Relaxed surfaces of IrAl2W2 (I4/mmm)

Miller indices refer to the conventional cell with roughly a = 3.0 Å, c = 15.8 Å. A slab's termination, or an adsorbate's site, needn't be the most stable one. Unless it was free, the lattice is the bulk crystal's, which may come from another functional.

A (001) slab (8 Al, 4 Ir and 8 W atoms), relaxed in r2SCAN:
20
Lattice="3.1461 0 0 0 6.2921 0 0 0 29.715" pbc="T T F"
Ir 0 0 7.886
Al 1.573 1.709 8.774
Al 1.573 4.583 8.774
W 0 3.146 10.372
W 0 0 10.451
W 1.573 1.571 11.784
W 1.573 4.721 11.784
Al 0 0 13.402
Al 0 3.146 13.415
Ir 1.573 1.576 14.858
Ir 1.573 4.716 14.858
Al 0 0 16.313
Al 0 3.146 16.3
W 1.573 1.571 17.931
W 1.573 4.721 17.931
W 0 0 19.264
W 0 3.146 19.343
Al 1.573 1.709 20.941
Al 1.573 4.583 20.941
Ir 0 0 21.829
